Relaxed structures: amorphous SiO2/HfO2 with an oxide layer of 50% Cs and 50% Na

Each slab has the added oxide between SiO2 below and HfO2 above. Learned potentials melted, quenched and relaxed it. DFT then relaxed only its middle, for up to 12 steps.

A slab (Cs4Hf24Na4O100Si24), relaxed in r2SCAN:
156
Lattice="10.5 0 0 0 10.5 0 0 0 30" pbc="T T F"
O 3.106 8.949 5.475
O 0.48 10.253 5.504
O 5.95 8.423 5.626
O 4.925 0.256 5.956
O 8.492 9.428 6.063
O 8.967 1.576 6.204
Si 4.584 9.181 6.153
Si 1.683 9.349 6.198
O 7.892 6.78 6.301
Si 9.61 0.079 6.383
Si 7.364 8.308 6.47
O 0.907 7.991 6.592
O 6.48 2.259 6.719
O 8.209 4.13 6.895
O 10.202 5.732 7.014
Si 8.014 2.541 7.127
Si 5.309 1.259 7.16
Si 8.597 5.654 7.245
O 3.987 2.076 7.528
O 2.145 10.183 7.51
Si 0.682 6.831 7.67
O 4.511 8.769 7.747
O 10.131 0.107 7.94
O 2.105 6.207 8.041
O 7.072 8.589 8.054
O 5.833 0.377 8.423
Si 1.116 0.447 8.503
O 1.533 2.036 8.488
O 8.243 2.182 8.698
Si 3.064 2.583 8.726
Si 5.747 9.278 8.692
O 3.358 4.165 8.794
O 8.265 6.064 8.795
O 0.012 7.313 9.075
Si 2.675 5.5 9.361
O 1.369 10.272 9.943
O 1.339 4.877 9.967
Si 9.287 6.627 9.983
Si 8.58 1.695 10.212
O 5.349 9.042 10.195
O 3.255 2.278 10.365
O 3.533 6.396 10.351
O 10.187 1.617 10.479
O 8.053 0.241 10.816
Cs 5.966 4.818 10.87
O 8.317 7.588 10.877
O 9.811 5.522 11.108
Si 0.645 0.481 11.193
O 7.979 2.787 11.249
Si 0.871 5.104 11.476
Si 4.945 9.049 11.758
Si 2.584 2.481 11.869
Si 3.192 6.743 11.972
O 3.486 8.374 12.033
O 10.264 9.942 12.029
O 1.541 3.745 12.147
O 1.571 6.433 12.103
O 1.688 1.166 12.179
O 6.013 7.963 12.323
Si 8.714 10.321 12.29
O 5.033 0.039 12.37
Si 7.602 7.663 12.364
O 3.782 2.395 12.946
Si 7.836 2.543 12.885
O 4.07 5.866 12.9
O 7.801 6.285 13.111
O 8.131 9.041 13.054
O 8.622 1.148 13.222
O 6.269 2.309 13.162
Si 4.97 1.319 13.45
O 8.481 3.813 13.598
Si 8.092 5.232 14.376
Na 4.54 4.561 14.581
O 4.83 0.828 14.925
O 6.754 4.954 15.178
O 9.28 5.883 15.188
Cs 4.008 8.353 15.252
O 4.608 5.943 16.343
Cs 2.076 1.475 16.498
O 1.011 4.172 16.579
Hf 10.142 5.343 16.992
Na 5.919 1.202 17.076
Hf 6.098 5.054 17.174
Na 2.681 5.593 17.214
O 8.28 4.302 17.333
Cs 8.297 8.55 17.306
O 5.118 3.292 17.402
O 0.605 7.136 17.489
O 6.153 6.845 18.538
O 6.049 9.817 18.66
O 10.457 9.768 18.738
O 3.109 9.638 18.83
O 3.137 7.152 18.882
Hf 1.41 8.362 18.884
O 10.059 4.862 18.992
O 7.288 1.752 19.139
O 3.146 4.563 19.062
Hf 8.411 3.435 19.187
O 6.483 4.37 19.229
Hf 4.806 8.271 19.248
O 2.897 1.927 19.254
Na 1.241 3.385 19.259
Hf 4.569 3.232 19.379
O 9.93 2.104 19.68
Hf 6.528 0.363 20.328
Hf 10.071 0.314 20.391
O 8.342 6.971 20.354
Hf 3.23 0.435 20.453
Hf 3.029 5.836 20.546
Hf 6.623 5.958 20.509
O 1.087 7.248 20.466
O 4.979 1.651 20.612
Hf 10.037 5.95 20.648
O 4.896 7.046 20.821
O 4.827 9.635 20.938
O 8.319 10.026 20.922
O 8.365 4.443 20.999
O 4.716 4.513 21.041
O 1.4 10.058 20.957
O 1.335 4.715 21.09
O 3.086 0.487 22.653
O 6.587 0.486 22.656
O 10.087 0.487 22.656
O 3.088 5.739 22.662
O 6.587 5.734 22.659
O 10.091 5.739 22.659
O 3.091 3.211 22.851
O 6.59 3.208 22.853
O 10.091 3.211 22.856
O 3.091 8.459 22.854
O 6.591 8.458 22.851
O 10.089 8.459 22.853
Hf 1.34 4.326 23.143
Hf 4.841 4.325 23.141
Hf 8.34 4.323 23.141
Hf 1.339 9.574 23.137
Hf 4.841 9.572 23.136
Hf 8.341 9.574 23.139
Hf 3.09 1.736 24.238
Hf 6.589 1.736 24.242
Hf 10.09 1.736 24.242
Hf 3.089 6.988 24.246
Hf 6.589 6.987 24.243
Hf 10.089 6.987 24.243
O 1.339 0.441 24.609
O 4.839 0.44 24.607
O 8.34 0.44 24.613
O 1.339 5.692 24.617
O 4.841 5.691 24.615
O 8.34 5.691 24.612
O 1.342 2.881 24.666
O 4.839 2.882 24.666
O 8.338 2.881 24.668
O 1.339 8.135 24.666
O 4.841 8.133 24.667
O 8.338 8.132 24.667

A slab (Cs4Hf24Na4O100Si24), relaxed in r2SCAN:
156
Lattice="10.5 0 0 0 10.5 0 0 0 29" pbc="T T F"
O 5.563 3.87 5.058
O 8.309 4.967 5.072
O 2.836 3.386 5.293
O 0.028 6.51 5.332
O 0.514 9.245 5.448
O 0.252 3.848 5.556
O 1.137 1.319 5.75
Si 7.028 4.199 5.76
Si 9.777 5.136 5.794
Si 4.324 3.213 5.934
O 6.629 0.207 5.953
O 9.182 0.542 5.971
O 7.637 2.713 5.968
Si 1.472 2.885 6.029
O 4.456 1.588 6.063
O 4.326 9.26 6.112
Si 0.607 7.782 6.162
Si 0.201 0.11 6.283
Si 5.103 0.162 6.505
Si 7.81 1.194 6.468
O 2.194 7.564 6.48
O 6.644 5.121 7.055
Si 3.623 8.075 7.051
O 4.559 6.758 7.264
O 4.365 4.037 7.357
O 9.522 5.233 7.381
O 10.154 7.907 7.485
O 1.792 2.909 7.62
Si 5.218 5.362 7.823
O 0.399 10.289 7.904
O 5.194 0.178 8.112
O 7.838 1.337 8.07
O 3.38 8.829 8.476
Si 10.381 8.952 8.717
Na 7.175 7.274 8.755
Si 9.691 4.733 8.904
Si 1.534 3.048 9.195
O 8.779 3.449 9.187
Si 4.595 9.669 9.239
O 0.76 4.499 9.329
Si 7.756 2.227 9.394
O 5.526 5.643 9.367
O 8.909 8.511 9.512
O 9.07 5.937 9.74
O 0.641 7.685 9.715
O 5.709 8.691 9.708
O 0.494 2 9.795
O 6.3 2.803 9.831
Na 2.655 7.028 9.923
O 2.955 2.801 9.953
O 3.84 0.152 10.284
Si 9.699 7.296 10.357
O 0.215 10.015 10.368
O 8.127 1.181 10.584
Na 7.353 9.677 10.572
Si 3.386 1.55 10.946
Si 0.504 0.927 11.027
Si 5.404 6.027 11.039
Si 5.922 3.08 11.421
O 6.901 6.626 11.428
O 4.138 6.85 11.376
O 2.009 1.147 11.742
O 5.38 4.537 11.692
O 4.683 2.057 11.805
O 9.473 7.03 11.936
O 9.969 1.53 12.198
Si 8.336 1.595 12.181
O 7.351 2.914 12.23
Si 7.935 7.231 12.528
O 7.859 8.842 12.478
O 7.65 0.675 13.287
Cs 3.492 8.855 13.405
Si 7.954 9.677 13.928
O 7.706 6.776 14.061
O 5.133 6.657 14.55
O 6.568 9.082 14.609
O 9.276 9.568 14.731
Cs 1.997 2.379 14.884
Si 6.448 7.466 14.99
Cs 0.049 6.412 15.623
O 3.187 4.705 16.063
O 3.143 8.015 16.085
O 9.931 2.853 16.152
Na 9.906 0.585 16.306
Cs 6.876 3.216 16.282
Hf 4.214 6.294 16.419
O 6.392 7.375 16.585
O 4.474 2.064 17.549
O 1.651 2.342 17.816
O 5 4.886 17.82
O 8.814 4.891 17.818
O 1.3 10.124 17.778
Hf 10.325 3.532 17.901
O 1.392 4.874 17.923
O 8.722 7.653 17.908
Hf 3.131 8.916 17.892
O 5.083 9.823 17.86
O 8.52 10.167 17.934
Hf 3.278 3.572 18.105
Hf 6.922 8.792 18.173
O 4.132 7.247 18.4
O 1.534 7.656 18.363
Hf 10.289 8.737 18.569
Hf 4.936 0.99 19.205
O 6.737 1.931 19.154
O 10.022 1.984 19.196
Hf 1.531 1.004 19.377
Hf 8.498 6.032 19.394
O 6.718 7.265 19.419
Hf 8.333 0.911 19.546
Hf 5.204 5.895 19.536
Hf 1.33 6.008 19.549
O 3.267 2.162 19.749
O 3.15 10.063 19.731
O 3.241 4.948 19.875
O 10.165 7.254 19.918
O 6.806 9.93 19.922
O 10.266 4.731 19.974
O 6.844 4.812 19.997
O 10.293 10.085 20.004
O 1.497 0.7 21.594
O 5.002 0.697 21.593
O 8.5 0.701 21.594
O 1.506 5.95 21.607
O 5.005 5.949 21.607
O 8.508 5.954 21.613
O 1.501 3.423 21.798
O 5.004 3.422 21.795
O 8.503 3.426 21.802
O 1.506 8.67 21.791
O 5.004 8.668 21.791
O 8.505 8.673 21.799
Hf 3.253 4.538 22.087
Hf 6.753 4.54 22.092
Hf 10.254 4.541 22.095
Hf 3.254 9.786 22.073
Hf 6.753 9.786 22.077
Hf 10.255 9.788 22.075
Hf 1.5 1.948 23.181
Hf 5.002 1.948 23.18
Hf 8.501 1.948 23.183
Hf 1.507 7.204 23.189
Hf 5.004 7.202 23.19
Hf 8.507 7.205 23.195
O 3.252 0.655 23.545
O 6.75 0.653 23.55
O 10.249 0.653 23.55
O 3.251 3.096 23.611
O 6.75 3.095 23.614
O 10.251 3.095 23.616
O 3.257 5.907 23.562
O 6.755 5.907 23.567
O 10.262 5.907 23.57
O 6.753 8.35 23.611
O 3.255 8.352 23.609
O 10.258 8.351 23.609

A slab (Cs4Hf24Na4O100Si24), relaxed in r2SCAN:
156
Lattice="10.5 0 0 0 10.5 0 0 0 29" pbc="T T F"
O 8.124 0.929 5.086
O 7.974 6.078 5.23
O 9.106 3.44 5.287
O 7.489 8.835 5.303
O 5.513 0.102 5.399
O 0.269 1.223 5.358
Si 9.298 1.867 5.724
Si 7.098 10.354 5.748
O 2.879 0.58 5.898
O 4.642 2.486 5.991
Si 8.251 4.642 6.009
O 5.643 7.14 6.023
Si 7.268 7.373 5.984
O 6.774 4.021 6.209
O 4.247 4.987 6.246
O 1.047 9.253 6.163
Si 1.318 0.357 6.279
Si 4.408 0.924 6.283
O 2.831 7.26 6.342
Si 5.257 3.793 6.677
Si 4.265 6.544 6.666
Si 1.547 7.996 7.069
O 9.171 1.807 7.344
O 7.22 0.104 7.36
O 9.016 5.047 7.398
O 0.276 7.023 7.352
O 8.074 7.434 7.417
O 1.049 0.831 7.816
O 4.71 0.629 7.873
Si 9.333 6.546 7.972
O 5.75 8.758 8.176
O 5.366 3.629 8.29
O 4.401 6.579 8.288
Si 6.03 10.327 8.414
Si 10.263 1.562 8.497
O 2.059 8.61 8.477
O 2.837 3.448 8.85
O 0.209 2.985 9.145
Si 5.199 7.632 9.215
Si 4.341 3.561 9.5
Na 8.504 3.909 9.513
O 9.443 0.652 9.564
O 9.118 6.509 9.57
O 6.713 0.159 9.844
Si 1.604 3.313 9.97
O 6.503 7.127 10.005
Si 2.441 8.496 10.053
O 4.089 8.264 10.237
O 4.755 2.28 10.384
O 4.428 4.882 10.417
O 8.497 8.859 10.518
Si 8.252 10.47 10.455
Si 8.037 7.301 10.559
O 1.643 7.288 10.74
O 2.147 9.923 10.699
O 1.401 4.664 10.821
O 1.83 2.038 10.933
O 7.426 4.208 11.277
Si 2.12 0.642 11.792
Si 1.582 6.02 11.811
O 8.315 0.663 11.887
Si 4.703 2.09 11.994
Si 4.377 5.01 12.035
O 8.053 6.691 12.039
O 3.72 0.817 12.257
Si 7.288 5.242 12.437
O 3.127 5.943 12.412
Na 4.972 9.107 12.379
O 4.127 3.494 12.615
O 5.685 5.73 12.616
O 6.083 1.798 12.703
O 1.212 0.398 13.024
O 0.571 6.138 12.988
Si 7.257 0.742 13.181
O 6.688 9.809 13.472
Cs 0.476 3.109 13.816
Cs 9.759 8.795 13.827
O 7.712 4.78 13.929
O 8.027 1.573 14.34
Hf 7.673 3.303 15.258
Cs 4.626 6.172 15.441
Cs 3.637 1.391 15.519
Na 0.738 5.804 15.791
O 2.271 4.033 16.032
O 9.289 3.579 16.235
O 6.025 3.274 16.281
O 7.067 7.314 17.663
O 1.008 7.638 17.655
Na 9.34 8.867 17.814
O 7.303 10.091 17.843
O 0.864 10.318 17.812
Hf 2.331 3.99 17.942
O 0.519 5.128 17.905
O 4.162 5.078 17.938
O 4.031 7.727 17.879
O 4.134 10.216 17.901
O 7.579 4.576 18.142
Hf 5.682 3.732 18.269
Hf 9.538 3.773 18.266
Hf 5.823 8.743 18.288
Hf 2.351 8.944 18.32
O 3.767 2.553 18.369
O 0.909 2.684 18.657
O 9.04 1.92 18.82
O 6.075 2.059 19.291
Hf 7.612 0.675 19.437
Hf 0.42 0.881 19.373
Hf 7.566 6.292 19.381
Hf 0.562 6.502 19.424
O 9.268 7.349 19.431
Hf 4.238 0.953 19.457
Hf 4.042 6.388 19.53
O 5.823 7.483 19.85
O 5.739 4.944 19.95
O 2.352 5.072 19.863
O 2.322 7.677 19.874
O 2.358 10.484 19.898
O 9.389 4.884 19.965
O 5.787 10.111 19.965
O 9.347 10.185 19.973
O 0.577 0.889 21.598
O 4.077 0.896 21.595
O 7.577 0.896 21.597
O 0.581 6.138 21.602
O 4.078 6.147 21.599
O 7.576 6.148 21.602
O 0.579 3.613 21.792
O 4.078 3.621 21.795
O 7.581 3.622 21.79
O 0.578 8.863 21.783
O 4.079 8.869 21.797
O 7.577 8.87 21.795
Hf 2.328 4.734 22.085
Hf 5.829 4.738 22.08
Hf 9.331 4.736 22.084
Hf 2.326 9.983 22.076
Hf 5.827 9.986 22.082
Hf 9.328 9.985 22.078
Hf 0.577 2.145 23.183
Hf 4.077 2.148 23.181
Hf 7.578 2.152 23.179
Hf 0.578 7.4 23.181
Hf 4.077 7.398 23.186
Hf 7.577 7.401 23.186
O 2.326 0.853 23.548
O 5.825 0.858 23.552
O 9.326 0.855 23.55
O 2.326 3.295 23.613
O 5.83 3.298 23.605
O 9.328 3.297 23.61
O 2.33 6.105 23.556
O 5.826 6.107 23.554
O 9.328 6.107 23.555
O 2.322 8.547 23.608
O 5.828 8.549 23.614
O 9.331 8.55 23.606

A slab (Cs4Hf24Na4O100Si24), relaxed in r2SCAN:
156
Lattice="10.5 0 0 0 10.5 0 0 0 29" pbc="T T F"
O 4.651 5.591 5.239
O 7.371 4.934 5.267
O 1.428 1.684 5.514
O 9.384 2.866 5.508
O 2.756 3.813 5.475
O 6.246 7.569 5.453
O 9.777 0.232 5.778
Si 6.162 5.963 5.756
O 4.251 1.66 5.941
Si 10.389 1.69 6.082
O 6.855 2.518 6.118
Si 8.045 3.649 6.095
Si 3.29 5.213 6.057
O 2.093 6.323 6.07
O 6.211 10.37 6.079
Si 2.782 2.344 6.163
O 8.3 8.687 6.227
O 0.492 8.458 6.417
Si 6.706 8.83 6.399
Si 5.757 1.38 6.554
Si 9.676 9.382 6.662
Si 1.117 7.121 7.108
O 6.214 5.723 7.361
O 8.59 4.231 7.535
O 3.717 4.89 7.587
O 10.267 6.33 7.594
O 10.495 1.789 7.714
O 2.528 2.356 7.781
O 6.161 8.542 7.896
O 5.701 1.542 8.167
O 9.468 9.701 8.233
O 0.676 4.146 8.399
Si 9.78 4.975 8.36
Si 5.046 5.304 8.393
O 2.06 7.514 8.379
Si 1.121 2.605 8.555
Na 8.347 1.473 9.107
O 5.538 4.034 9.231
O 4.7 6.661 9.174
Si 5.479 8.089 9.293
Si 5.424 2.448 9.525
O 4.448 9.312 9.64
O 9.098 5.364 9.755
Si 9.803 9.408 9.837
Si 1.633 7.785 9.908
O 0.895 9.217 9.872
O 1.38 2.068 10.044
O 3.988 2.174 10.155
O 0.752 6.546 10.386
O 9.144 8.03 10.368
O 6.632 2.087 10.528
O 6.401 7.831 10.581
O 9.492 0.274 10.684
Si 9.652 6.488 10.838
Si 2.693 1.717 10.985
O 2.782 7.971 11.013
Si 3.704 9.306 11.092
O 2.82 0.134 11.299
O 6.804 10.182 11.318
Si 6.65 1.178 11.949
Si 6.356 8.746 11.958
Si 9.554 0.731 12.327
O 9.524 6.093 12.328
O 4.725 9.02 12.301
O 2.545 2.507 12.378
O 8.125 1.453 12.603
O 0.072 1.962 12.668
O 5.455 1.424 12.913
Cs 2.214 5.682 12.853
O 7.082 8.198 13.205
O 9.949 9.927 13.155
Na 9.167 7.846 13.47
Si 1.431 2.183 13.575
Na 3.951 0.299 14.129
O 1.732 0.742 14.24
O 1.492 3.397 14.617
O 0.947 7.896 14.839
Hf 0.513 9.846 14.995
Cs 6.651 2.18 15.482
O 2.896 5.785 15.644
O 9.365 0.051 15.848
Cs 9.589 5.212 15.806
Cs 6.307 8.649 15.863
O 3.347 9.335 15.89
O 3.303 1.952 16.256
Hf 2.743 3.869 16.339
Hf 2.305 7.592 16.319
O 1.058 9.56 16.957
Hf 2.962 0.257 17.357
O 5.1 0.524 17.623
O 7.586 3.892 17.645
O 4.444 4.05 17.656
O 1.334 4.055 17.674
O 7.64 6.662 17.677
O 1.129 6.829 17.72
O 4.709 6.827 17.681
Hf 9.785 0.204 17.795
O 1.014 1.315 17.772
O 7.761 0.966 18.05
Hf 6.147 5.328 18.184
Si 6.328 0.299 18.637
O 9.358 9.081 18.736
O 3.208 9.211 18.693
O 6.425 9.216 19.063
Hf 1.045 5.573 19.205
Hf 0.999 2.574 19.314
Hf 8.045 2.891 19.295
Hf 8.104 7.68 19.301
Hf 4.391 7.82 19.337
O 9.921 3.915 19.377
Na 1.069 8.63 19.395
Hf 4.251 3.056 19.483
O 2.92 1.479 19.569
O 9.745 1.385 19.713
O 6.171 3.959 19.715
O 6.143 1.388 19.85
O 2.52 4.017 19.825
O 6.226 6.632 19.848
O 9.783 6.565 19.846
O 2.743 6.658 19.866
O 0.995 2.584 21.488
O 4.489 2.583 21.482
O 7.998 2.586 21.48
O 0.995 7.833 21.485
O 4.492 7.834 21.485
O 7.996 7.837 21.482
O 0.996 0.06 21.676
O 4.491 0.062 21.68
O 7.995 0.066 21.677
O 0.993 5.311 21.678
O 4.49 5.312 21.674
O 7.992 5.314 21.675
Hf 2.743 1.18 21.974
Hf 6.243 1.179 21.968
Hf 9.746 1.182 21.969
Hf 2.742 6.431 21.97
Hf 6.242 6.431 21.968
Hf 9.742 6.431 21.968
Hf 0.993 3.846 23.07
Hf 4.491 3.845 23.064
Hf 7.992 3.844 23.063
Hf 0.993 9.095 23.068
Hf 4.493 9.095 23.069
Hf 7.994 9.098 23.065
O 2.744 2.557 23.442
O 6.244 2.556 23.433
O 9.743 2.556 23.44
O 2.742 7.806 23.44
O 6.244 7.806 23.437
O 9.743 7.808 23.436
O 2.743 4.998 23.496
O 6.24 4.995 23.489
O 9.74 4.997 23.494
O 2.741 10.247 23.5
O 6.243 10.247 23.493
O 9.743 10.249 23.494

A slab (Cs4Hf24Na4O100Si24), relaxed in r2SCAN:
156
Lattice="10.5 0 0 0 10.5 0 0 0 30" pbc="T T F"
O 0.847 8.879 5.342
O 0.932 1.259 5.558
O 0.265 6.257 5.669
O 2.784 7.264 5.684
Si 1.23 7.497 6.112
Si 0.783 10.255 6.193
O 1.045 3.868 6.263
O 8.918 4.305 6.331
O 5.348 8.243 6.294
O 4.71 5.647 6.422
Si 4.135 7.156 6.541
Si 10.377 4.962 6.576
Si 1.398 2.364 6.687
O 9.794 10.191 6.789
O 8.168 1.87 6.913
O 2.973 2.084 6.988
O 4.761 0.127 7.079
O 6.418 3.913 7.109
O 2.071 10.156 7.211
Si 7.937 3.423 7.286
O 7.31 9.97 7.294
Si 5.804 9.42 7.362
Si 8.584 0.428 7.536
Si 3.33 0.616 7.618
Si 5.347 4.935 7.738
O 1.03 7.616 7.742
O 0.608 2.029 8.068
O 10.328 5.417 8.138
O 3.703 7.353 8.1
O 4.253 4.157 8.647
O 5.888 6.121 8.76
O 8.192 3.64 8.859
Si 0.256 6.779 8.907
O 5.713 8.797 8.866
O 9.165 0.664 9.058
O 3.46 0.611 9.225
Si 4.938 7.411 9.156
Si 10.437 1.62 9.469
O 9.519 7.608 9.515
O 1.256 6.312 10.101
Si 3.991 3.637 10.153
O 0.993 0.74 10.308
O 2.691 2.719 10.386
O 9.998 2.873 10.411
Si 8.7 3.88 10.373
Si 2.603 1.077 10.555
O 5.301 2.833 10.637
O 8.955 5.436 10.763
O 4.632 7.438 10.752
O 3.704 4.992 10.985
Si 8.974 7.105 10.992
Na 6.311 9.58 11.162
O 7.682 3.357 11.51
O 7.75 7.871 11.563
Si 1.124 6.375 11.72
Si 3.96 6.346 11.769
O 3.048 0.449 11.917
Si 6.297 2.555 11.907
O 10.316 7.305 12.006
O 2.545 7.054 12.223
O 6.6 1.057 12.271
O 0.978 4.989 12.505
Cs 9.502 0.301 12.706
O 4.803 5.975 13.097
O 5.647 3.421 13.156
Na 2.954 9.152 13.217
O 3.108 3.964 13.691
Si 4.635 4.492 13.844
Na 2.561 1.52 13.89
Si 1.478 4.237 13.9
Cs 8.609 5.333 13.928
O 0.736 2.87 14.118
O 1.262 5.334 15.093
O 3.119 10.217 15.137
O 4.99 4.631 15.37
Cs 5.917 1.031 15.503
O 2.255 7.526 16.168
O 7.555 4.398 16.25
Si 1.242 6.293 16.433
Si 6.023 4.5 16.66
O 10.226 6.771 16.835
Hf 2.912 9.322 16.783
Cs 0.068 2.798 17.179
Na 8.006 6.375 17.384
O 5.52 3.178 17.508
O 5.767 5.879 17.524
O 4.794 9.677 17.505
O 1.417 10.284 17.672
O 1.531 5.461 17.812
O 9.441 0.794 18.991
O 9.22 4.858 19.024
Hf 0.06 6.353 18.96
O 9.235 8.119 19.042
Hf 0.191 9.748 19.143
O 3.836 4.519 19.233
O 1.27 7.997 19.161
O 3.826 7.952 19.165
Hf 5.019 6.237 19.343
O 4.377 1.094 19.414
Hf 5.191 9.576 19.448
Hf 5.263 2.989 19.469
O 6.346 7.731 19.794
O 7.112 2.518 20.014
O 6.28 4.857 20.153
O 6.978 10.113 20.239
O 1.702 2.683 20.315
Hf 8.386 1.081 20.608
Hf 8.189 4.42 20.632
O 1.328 6.007 20.624
O 1.571 10.046 20.598
Hf 2.54 7.955 20.706
Hf 8.087 8.208 20.679
Hf 2.828 1.123 20.755
Hf 2.563 4.429 20.76
O 3.892 6.323 21.199
O 8.94 6.353 21.158
O 4.025 9.658 21.169
O 9.384 9.75 21.199
O 9.316 2.828 21.258
O 4.097 2.862 21.265
O 2.821 1.054 22.846
O 8.068 1.052 22.843
O 2.816 4.546 22.848
O 8.066 4.546 22.85
O 2.819 8.045 22.849
O 8.068 8.043 22.848
O 0.094 1.048 23.043
O 5.345 1.047 23.038
O 5.343 4.546 23.045
O 0.094 8.045 23.046
O 5.344 8.046 23.043
O 0.091 4.548 23.051
Hf 4.228 2.796 23.331
Hf 9.479 2.797 23.335
Hf 4.229 6.295 23.332
Hf 9.479 6.296 23.338
Hf 4.232 9.797 23.332
Hf 9.482 9.797 23.33
Hf 1.566 1.048 24.43
Hf 6.816 1.048 24.427
Hf 1.565 4.545 24.435
Hf 6.814 4.545 24.433
Hf 1.565 8.045 24.433
Hf 6.814 8.045 24.431
O 2.857 2.796 24.805
O 8.107 2.796 24.807
O 2.856 6.296 24.803
O 8.106 6.297 24.808
O 2.859 9.799 24.802
O 8.108 9.799 24.797
O 0.416 2.795 24.862
O 5.666 2.795 24.856
O 0.416 6.299 24.866
O 5.666 6.297 24.859
O 0.419 9.798 24.856
O 5.669 9.799 24.856
